Relaxed structures: bilayer Al2Te5

The layers stand free in vacuum.

One layer alone (Al2Te5), relaxed in r2SCAN+rVV10:
7
Lattice="4.1593 0 0 -2.0797 8.0112 0 0 0 25.92" pbc="T T F"
Te 0 1.485 14.327
Te 2.08 5.381 14.721
Al 0 3.825 15.378
Te 2.08 0.718 16.378
Al 2.08 5.622 17.38
Te 0 4.067 18.037
Te 2.08 7.963 18.429
